Relaxed crystal structures

La4ZrN4 (P-3m1), relaxed in r2SCAN:
{"group": "P-3m1", "cell": {"a": 3.541, "c": 15.632}, "sites": [["Zr", "1a", 0, 0, 0], ["La", "2d", "1/3", "2/3", 0.1817], ["La", "2d", "1/3", "2/3", 0.6246], ["N", "2d", "1/3", "2/3", 0.9245], ["N", "2c", 0, 0, 0.2907]]}
